Relaxed surfaces of SbVO5 (Cc)

Miller indices refer to the conventional cell with roughly a = 12.3 Å, b = 4.8 Å, c = 5.4 Å, beta = 104.0°. A slab's termination, or an adsorbate's site, needn't be the most stable one. Unless it was free, the lattice is the bulk crystal's, which may come from another functional.

A (31-1) slab (30 O, 6 Sb and 6 V atoms), relaxed in r2SCAN+U with the first 17 atoms held:
42
Lattice="7.1264 0 0 1.4226 7.4693 0 0 0 23.6101" pbc="T T F"
O 1.224 4.017 8.872
O 4.892 7.291 9.035
O 7.364 1.477 9.34
O 3.889 4.617 9.699
O 7.429 6.348 9.921
O 2.659 2.238 10.391
V 1.09 3.189 10.368
V 4.591 3.231 10.426
O 6.199 3.524 10.371
O 2.861 7.018 10.845
Sb 6.788 0.307 10.908
O 4.971 1.198 10.932
Sb 3.163 0.348 10.965
O 1.421 4.335 11.488
O 5.241 6.093 11.733
O 7.487 1.897 11.895
O 4.255 3.552 12.201
O 4.473 1.981 6.043
O 3.602 4.726 6.611
O 7.194 2.41 6.777
O 2.28 1.087 7.22
O 5.898 0.182 7.382
V 4.123 1.33 7.418
V 0.518 1.138 7.569
O 6.062 5.114 7.572
O 2.329 6.564 8.007
Sb 4.181 5.661 8.054
Sb 7.7 5.812 8.156
O 4.539 2.424 8.643
O 7.815 7.034 12.659
O 2.933 1.037 12.875
O 2.979 5.68 13.263
V 4.777 5.449 13.385
O 6.726 4.513 13.455
Sb 7.1 2.671 13.6
V 1.273 5.676 13.566
Sb 3.688 2.536 13.731
O 5.562 1.721 14.146
O 1.717 2.976 14.329
O 5.226 6.515 14.445
O 4.285 4.014 14.733
O 8.261 6.103 15.07

A (31-1) slab (30 O, 6 Sb and 6 V atoms), relaxed in r2SCAN+U with the first 12 atoms held:
42
Lattice="7.1264 0 0 1.4226 7.4693 0 0 0 23.6101" pbc="T T F"
O 4.473 1.981 6.041
O 3.602 4.726 6.609
O 7.194 2.41 6.775
O 2.28 1.087 7.218
O 5.898 0.182 7.381
V 4.123 1.33 7.417
V 0.518 1.138 7.567
O 6.062 5.114 7.571
O 2.329 6.564 8.006
Sb 4.181 5.661 8.053
Sb 7.7 5.812 8.155
O 4.539 2.424 8.641
O 1.304 4.067 8.762
O 4.947 7.194 9.048
O 0.291 1.512 9.335
O 3.913 4.68 9.723
O 7.42 6.352 9.967
V 1.195 3.225 10.289
V 4.687 3.252 10.302
O 6.281 3.61 10.256
O 2.696 2.193 10.395
Sb 6.814 0.344 10.877
O 5.022 1.234 10.911
O 2.88 7.083 10.928
Sb 3.244 0.302 10.984
O 1.446 4.288 11.461
O 0.386 2.011 11.818
O 5.181 6.157 11.943
O 4.386 3.554 12.113
O 7.815 7.148 12.651
O 3.019 1.046 12.862
O 2.89 5.704 13.397
Sb 7.224 2.782 13.539
Sb 3.785 2.566 13.642
O 6.844 4.638 13.629
V 4.688 5.524 13.566
V 1.205 5.905 13.734
O 5.673 1.852 14.107
O 1.829 2.932 14.322
O 5.129 6.576 14.641
O 4.317 4.039 14.708
O 8.227 6.517 15.176

A (31-1) slab with H2O added as an adsorbate (2 H, 31 O, 6 Sb and 6 V atoms), relaxed in r2SCAN+U with the first 13 atoms held:
45
Lattice="7.1264 0 0 1.4226 7.4693 0 0 0 23.6101" pbc="T T F"
O 8.261 6.103 6.041
O 4.285 4.014 6.379
O 5.226 6.515 6.666
O 1.717 2.976 6.783
O 5.562 1.721 6.965
Sb 3.688 2.536 7.381
Sb 7.1 2.671 7.512
V 1.273 5.676 7.545
O 6.726 4.513 7.657
V 4.777 5.449 7.726
O 2.979 5.68 7.848
O 2.933 1.037 8.237
O 7.815 7.034 8.453
O 4.287 3.463 8.994
O 7.487 1.94 9.236
O 5.205 6.124 9.313
O 1.405 4.212 9.672
Sb 3.184 0.331 10.07
O 4.982 1.203 10.135
Sb 6.787 0.322 10.222
O 2.86 7.035 10.224
O 2.653 2.16 10.735
V 1.117 3.129 10.828
V 4.639 3.125 10.846
O 6.216 3.53 10.793
O 7.423 6.259 11.05
O 3.815 4.575 11.508
O 7.343 1.405 11.768
O 4.959 7.262 11.957
O 1.174 3.986 12.358
O 4.604 2.306 12.476
Sb 7.64 5.765 12.848
Sb 4.249 5.785 12.919
O 5.958 4.937 13.323
O 2.383 6.191 13.327
O 2.205 1.54 13.534
O 5.857 0.058 13.621
V 3.943 1.218 13.7
V 0.439 1.169 13.774
O 6.984 2.498 14.342
O 4.635 6.847 14.562
H 3.794 7.118 15.026
O 4.297 1.875 15.088
O 0.82 0.297 15.375
H 0.65 0.857 16.14

A (31-1) slab with H2O added as an adsorbate (2 H, 31 O, 6 Sb and 6 V atoms), relaxed in r2SCAN+U with the first 12 atoms held:
45
Lattice="7.1264 0 0 1.4226 7.4693 0 0 0 23.6101" pbc="T T F"
O 4.473 1.981 6.041
O 3.602 4.726 6.609
O 7.194 2.41 6.775
O 2.28 1.087 7.218
O 5.898 0.182 7.381
V 4.123 1.33 7.417
V 0.518 1.138 7.567
O 6.062 5.114 7.571
O 2.329 6.564 8.006
Sb 4.181 5.661 8.053
Sb 7.7 5.812 8.155
O 4.539 2.424 8.641
O 1.291 4.048 8.732
O 4.974 7.207 8.99
O 0.291 1.514 9.339
O 3.927 4.681 9.741
O 7.424 6.354 9.961
V 1.181 3.229 10.26
O 6.276 3.598 10.298
O 2.718 2.212 10.401
V 4.673 3.25 10.366
Sb 3.253 0.33 10.881
Sb 6.822 0.33 10.893
O 5.034 1.233 10.911
O 2.904 7.096 10.858
O 1.451 4.336 11.385
O 0.429 1.999 11.811
O 5.267 6.236 11.827
O 4.398 3.48 12.201
O 7.917 7.088 12.663
O 3.022 1.151 12.861
O 3.107 5.807 13.236
O 6.779 4.725 13.389
H 3.158 0.399 13.499
Sb 7.196 2.889 13.452
V 4.888 5.562 13.479
V 1.412 5.727 13.595
Sb 3.805 2.68 13.927
O 1.834 3.46 13.983
O 5.763 1.931 14.186
O 5.281 6.764 14.458
O 4.486 4.274 14.709
O 1.276 6.191 15.086
O 3.303 1.768 15.534
H 3.824 0.958 15.657

A (31-1) slab with H2O added as an adsorbate (2 H, 31 O, 6 Sb and 6 V atoms), relaxed in r2SCAN+U with the first 12 atoms held:
45
Lattice="7.1264 0 0 1.4226 7.4693 0 0 0 23.6101" pbc="T T F"
O 4.473 1.981 6.041
O 3.602 4.726 6.609
O 7.194 2.41 6.775
O 2.28 1.087 7.218
O 5.898 0.182 7.381
V 4.123 1.33 7.417
V 0.518 1.138 7.567
O 6.062 5.114 7.571
O 2.329 6.564 8.006
Sb 4.181 5.661 8.053
Sb 7.7 5.812 8.155
O 4.539 2.424 8.641
O 1.29 4.062 8.793
O 4.954 7.206 9.021
O 0.29 1.513 9.342
O 3.922 4.681 9.717
O 7.424 6.365 9.961
V 1.174 3.232 10.318
V 4.688 3.246 10.289
O 6.286 3.604 10.286
O 2.682 2.204 10.389
Sb 6.818 0.342 10.901
O 5.016 1.23 10.929
O 2.883 7.065 10.88
Sb 3.226 0.321 10.95
O 1.485 4.319 11.471
O 5.253 6.179 11.834
O 7.502 1.979 11.87
O 4.326 3.553 12.078
O 7.915 6.981 12.65
O 2.938 1.005 12.847
O 6.724 4.512 13.251
O 3.062 5.626 13.3
V 4.87 5.446 13.411
V 1.342 5.566 13.47
Sb 3.736 2.535 13.582
Sb 7.108 2.696 13.639
O 5.544 1.647 13.924
O 1.818 3.107 14.114
O 5.299 6.462 14.53
O 4.415 3.921 14.701
O 8.216 5.823 15.024
H 5.804 3.583 15.591
O 6.772 3.323 15.712
H 7.277 4.159 15.8

A (31-1) slab with H2O added as an adsorbate (2 H, 31 O, 6 Sb and 6 V atoms), relaxed in r2SCAN+U with the first 13 atoms held:
45
Lattice="7.1264 0 0 1.4226 7.4693 0 0 0 23.6101" pbc="T T F"
O 8.261 6.103 6.041
O 4.285 4.014 6.379
O 5.226 6.515 6.666
O 1.717 2.976 6.783
O 5.562 1.721 6.965
Sb 3.688 2.536 7.381
Sb 7.1 2.671 7.512
V 1.273 5.676 7.545
O 6.726 4.513 7.657
V 4.777 5.449 7.726
O 2.979 5.68 7.848
O 2.933 1.037 8.237
O 7.815 7.034 8.453
O 4.326 3.481 8.963
O 7.457 1.957 9.251
O 5.21 6.148 9.308
O 1.408 4.288 9.566
Sb 3.198 0.34 10.114
Sb 6.775 0.295 10.227
O 4.995 1.23 10.195
O 2.856 7.078 10.19
O 2.667 2.21 10.696
V 1.139 3.229 10.754
V 4.629 3.207 10.781
O 6.213 3.589 10.794
O 7.408 6.344 11.201
O 3.792 4.631 11.358
O 7.412 1.525 11.75
O 4.921 7.244 12.006
O 1.22 4.069 12.245
O 4.536 2.458 12.519
Sb 4.099 5.714 12.915
Sb 7.639 5.783 13.049
O 2.331 6.598 12.999
O 5.875 5.135 13.35
V 0.563 1.116 13.487
O 5.894 0.223 13.669
V 4.174 1.302 13.714
O 2.339 1.023 13.868
O 7.266 2.369 14.347
O 3.659 4.829 14.54
H 2.697 4.925 14.751
O 1.011 5.157 14.826
O 4.471 1.975 15.093
H 7.614 4.374 15.053

A (31-1) slab with NH3 added as an adsorbate (3 H, 1 N, 30 O, 6 Sb and 6 V atoms), relaxed in r2SCAN+U with the first 13 atoms held:
46
Lattice="7.1264 0 0 1.4226 7.4693 0 0 0 23.6101" pbc="T T F"
O 8.261 6.103 6.041
O 4.285 4.014 6.379
O 5.226 6.515 6.666
O 1.717 2.976 6.783
O 5.562 1.721 6.965
Sb 3.688 2.536 7.381
Sb 7.1 2.671 7.512
V 1.273 5.676 7.545
O 6.726 4.513 7.657
V 4.777 5.449 7.726
O 2.979 5.68 7.848
O 2.933 1.037 8.237
O 7.815 7.034 8.453
O 4.319 3.487 8.965
O 7.461 1.962 9.249
O 5.204 6.146 9.311
O 1.418 4.284 9.578
Sb 3.201 0.331 10.135
Sb 6.773 0.305 10.216
O 4.99 1.232 10.2
O 2.854 7.085 10.193
O 2.664 2.205 10.711
V 1.141 3.224 10.761
V 4.63 3.229 10.779
O 6.219 3.606 10.787
O 7.394 6.332 11.147
O 3.811 4.636 11.387
O 7.38 1.541 11.738
O 4.919 7.22 12.045
O 1.246 4.056 12.269
O 4.554 2.458 12.525
Sb 4.105 5.681 12.999
Sb 7.633 5.779 12.983
O 2.298 6.629 12.964
O 5.917 5.065 13.33
V 0.565 1.101 13.46
O 5.844 0.171 13.668
V 4.169 1.278 13.674
O 2.303 1.1 13.806
O 7.193 2.272 14.409
O 3.606 5.006 14.636
N 1.039 5.008 14.893
H 2.136 4.984 14.898
H 7.771 4.066 14.961
O 4.433 1.899 15.091
H 7.791 5.576 15.645

A (31-1) slab with NH3 added as an adsorbate (3 H, 1 N, 30 O, 6 Sb and 6 V atoms), relaxed in r2SCAN+U with the first 12 atoms held:
46
Lattice="7.1264 0 0 1.4226 7.4693 0 0 0 23.6101" pbc="T T F"
O 4.473 1.981 6.041
O 3.602 4.726 6.609
O 7.194 2.41 6.775
O 2.28 1.087 7.218
O 5.898 0.182 7.381
V 4.123 1.33 7.417
V 0.518 1.138 7.567
O 6.062 5.114 7.571
O 2.329 6.564 8.006
Sb 4.181 5.661 8.053
Sb 7.7 5.812 8.155
O 4.539 2.424 8.641
O 1.294 4.062 8.792
O 4.954 7.204 9.024
O 0.288 1.509 9.344
O 3.925 4.683 9.716
O 7.421 6.364 9.961
V 1.172 3.228 10.318
V 4.692 3.246 10.285
O 6.29 3.602 10.276
O 2.678 2.2 10.39
Sb 6.816 0.336 10.907
O 5.014 1.223 10.929
O 2.881 7.058 10.876
Sb 3.226 0.309 10.957
O 1.468 4.314 11.475
O 7.49 1.976 11.881
O 5.259 6.174 11.862
O 4.342 3.558 12.065
O 7.914 6.971 12.654
O 2.929 1.003 12.836
O 6.729 4.516 13.342
O 3.064 5.627 13.28
V 4.871 5.444 13.445
V 1.355 5.572 13.498
Sb 3.732 2.54 13.556
Sb 7.104 2.684 13.654
O 5.518 1.644 13.916
O 1.834 3.104 14.096
O 5.264 6.478 14.565
O 4.39 3.928 14.687
O 1.156 5.873 15.051
N 6.86 3.172 15.811
H 5.875 3.477 15.807
H 7.476 3.96 16.015
H 7.005 2.411 16.465

A (31-1) slab with NH3 added as an adsorbate (3 H, 1 N, 30 O, 6 Sb and 6 V atoms), relaxed in r2SCAN+U with the first 13 atoms held:
46
Lattice="7.1264 0 0 1.4226 7.4693 0 0 0 23.6101" pbc="T T F"
O 8.261 6.103 6.041
O 4.285 4.014 6.379
O 5.226 6.515 6.666
O 1.717 2.976 6.783
O 5.562 1.721 6.965
Sb 3.688 2.536 7.381
Sb 7.1 2.671 7.512
V 1.273 5.676 7.545
O 6.726 4.513 7.657
V 4.777 5.449 7.726
O 2.979 5.68 7.848
O 2.933 1.037 8.237
O 7.815 7.034 8.453
O 4.321 3.466 8.984
O 7.477 1.984 9.247
O 5.193 6.141 9.313
O 1.424 4.287 9.609
Sb 3.191 0.318 10.145
Sb 6.781 0.352 10.177
O 4.982 1.216 10.157
O 2.838 7.076 10.208
O 2.639 2.189 10.728
V 1.143 3.235 10.793
V 4.648 3.167 10.838
O 6.235 3.586 10.824
O 7.366 6.354 11.049
O 3.834 4.599 11.438
O 7.375 1.53 11.728
O 4.912 7.16 12.052
O 1.253 4.097 12.307
O 4.537 2.306 12.459
Sb 7.637 5.867 12.842
Sb 4.143 5.643 13.032
O 2.294 6.59 13.067
V 0.527 1.165 13.483
O 6.048 5.11 13.492
O 5.903 0.215 13.686
O 2.277 1.216 13.81
V 4.125 1.291 13.852
O 7.155 2.36 14.373
O 3.68 5.015 14.681
O 4.459 2.229 15.057
H 4.773 6.322 15.409
N 5.281 7.22 15.484
H 6.212 7.034 15.836
H 3.38 0.317 16.174

A (31-1) slab with NH3 added as an adsorbate (3 H, 1 N, 30 O, 6 Sb and 6 V atoms), relaxed in r2SCAN+U with the first 13 atoms held:
46
Lattice="7.1264 0 0 1.4226 7.4693 0 0 0 23.6101" pbc="T T F"
O 8.261 6.103 6.041
O 4.285 4.014 6.379
O 5.226 6.515 6.666
O 1.717 2.976 6.783
O 5.562 1.721 6.965
Sb 3.688 2.536 7.381
Sb 7.1 2.671 7.512
V 1.273 5.676 7.545
O 6.726 4.513 7.657
V 4.777 5.449 7.726
O 2.979 5.68 7.848
O 2.933 1.037 8.237
O 7.815 7.034 8.453
O 4.324 3.484 8.961
O 7.455 1.958 9.251
O 5.209 6.149 9.308
O 1.403 4.292 9.579
Sb 3.2 0.342 10.113
Sb 6.772 0.29 10.231
O 4.996 1.232 10.194
O 2.857 7.082 10.185
O 2.665 2.213 10.695
V 1.138 3.228 10.761
V 4.627 3.215 10.778
O 6.21 3.596 10.793
O 7.408 6.339 11.208
O 3.783 4.63 11.36
O 7.402 1.532 11.746
O 4.925 7.258 12.004
O 1.23 4.052 12.267
O 4.538 2.463 12.522
Sb 4.099 5.726 12.911
O 2.331 6.613 12.957
Sb 7.64 5.764 13.058
O 5.866 5.107 13.298
V 0.573 1.105 13.472
O 5.886 0.211 13.678
V 4.18 1.3 13.704
O 2.341 1.027 13.86
O 7.255 2.321 14.374
O 3.676 4.943 14.585
H 2.687 5.018 14.795
N 1.03 5.116 14.915
O 4.466 1.963 15.095
H 7.701 4.217 15.068
H 7.776 5.764 15.6

A (31-1) slab (30 O, 6 Sb and 6 V atoms), relaxed in r2SCAN+U with the first 13 atoms held:
42
Lattice="7.1264 0 0 1.4226 7.4693 0 0 0 23.6101" pbc="T T F"
O 8.261 6.103 6.041
O 4.285 4.014 6.379
O 5.226 6.515 6.666
O 1.717 2.976 6.783
O 5.562 1.721 6.965
Sb 3.688 2.536 7.381
Sb 7.1 2.671 7.512
V 1.273 5.676 7.545
O 6.726 4.513 7.657
V 4.777 5.449 7.726
O 2.979 5.68 7.848
O 2.933 1.037 8.237
O 7.815 7.034 8.453
O 4.322 3.475 8.971
O 7.469 1.973 9.247
O 5.198 6.144 9.308
O 1.431 4.269 9.604
Sb 3.192 0.314 10.152
Sb 6.777 0.34 10.191
O 4.98 1.22 10.21
O 2.841 7.076 10.214
O 2.654 2.187 10.739
V 1.138 3.221 10.79
V 4.638 3.224 10.804
O 6.236 3.602 10.804
O 7.379 6.32 11.042
O 3.848 4.649 11.382
O 7.376 1.517 11.74
O 4.919 7.125 12.06
O 1.231 4.078 12.299
O 4.545 2.461 12.515
Sb 7.592 5.835 12.851
Sb 4.11 5.602 13.074
O 2.242 6.559 13.122
V 0.536 1.096 13.491
O 6.013 5.102 13.549
O 5.817 0.196 13.614
V 4.133 1.286 13.691
O 2.296 1.051 13.803
O 7.193 2.284 14.396
O 3.529 4.687 14.523
O 4.432 1.899 15.092
